Relaxed point defects in GdScO2 (R-3m)

Each is one defect in a periodic cell, named by the atoms that it adds and removes. Nearby atoms may have rearranged, and its site needn't be the most stable one. Unless it was free, the lattice is the bulk crystal's, which may come from another functional.

One interstitial O atom (Gd16O33Sc16, net moment 0.8 μB), relaxed in r2SCAN with the lattice free:
65
Lattice="3.6313 -2.0965 -12.193 -1.8168 -7.3416 12.1934 -5.4496 -5.2442 -12.1933" pbc="T T T"
O -1.815 -7.357 -17.254
Sc -3.619 -10.495 -15.228
Sc -1.813 -7.357 -15.237
Sc 0.001 -4.225 -15.228
O -3.631 -10.496 -13.215
O -1.823 -7.352 -13.224
O -0.004 -4.214 -13.215
Gd -3.637 -8.405 -12.166
Gd -1.818 -5.254 -12.166
O -3.636 -12.645 -11.165
O -3.672 -6.284 -11.164
O 1.854 -3.135 -11.165
O -1.802 -9.445 -11.126
O 0 -6.323 -11.126
Sc -3.631 -12.619 -9.157
Sc -3.652 -6.296 -9.156
Sc 1.835 -3.152 -9.157
Sc -5.44 -9.464 -9.126
Sc -1.825 -9.448 -9.125
Sc -0.008 -6.302 -9.125
Sc -1.803 -3.163 -9.126
O -3.628 -12.584 -7.145
O -5.436 -9.461 -7.121
O -1.837 -9.454 -7.118
O -3.62 -6.314 -7.145
O -0.009 -6.289 -7.118
O -1.803 -3.168 -7.121
O 1.806 -3.172 -7.145
Gd -5.445 -7.354 -6.102
Gd -1.813 -7.358 -6.066
Gd -3.632 -4.214 -6.102
Gd 1.821 -1.065 -6.127
Gd -3.641 -10.511 -6.041
Gd 0.004 -4.198 -6.041
O -5.475 -11.573 -5.054
O 0.017 -8.414 -5.054
O 0.007 -2.078 -5.054
O -1.813 -11.568 -5.047
O -3.641 -8.394 -5.044
O -1.829 -5.257 -5.044
O 1.833 -5.252 -5.047
Sc -5.52 -11.591 -3.03
Sc -3.641 -8.401 -3.037
Sc 0.07 -8.445 -3.032
Sc -1.824 -5.252 -3.037
Sc 0 -2.03 -3.03
O -5.367 -11.503 -1.008
O -3.636 -8.41 -1.031
O -0.081 -8.357 -1.012
O -1.813 -5.253 -1.031
O 0 -2.207 -1.008
Gd -5.447 -9.455 0.029
Gd -1.816 -9.449 0.019
Gd -3.636 -6.305 -0.007
Gd -0.003 -6.309 0.019
Gd -1.813 -3.162 0.029
O -3.624 -10.492 1.075
O -1.84 -7.342 1.061
O -0.004 -4.222 1.075
Sc -1.826 -7.35 3.058
O -1.821 -7.353 5.056
Gd -3.639 -8.407 6.09
Gd -1.817 -5.252 6.09
O -1.814 -7.357 9.485
Gd -1.815 -7.356 11.994
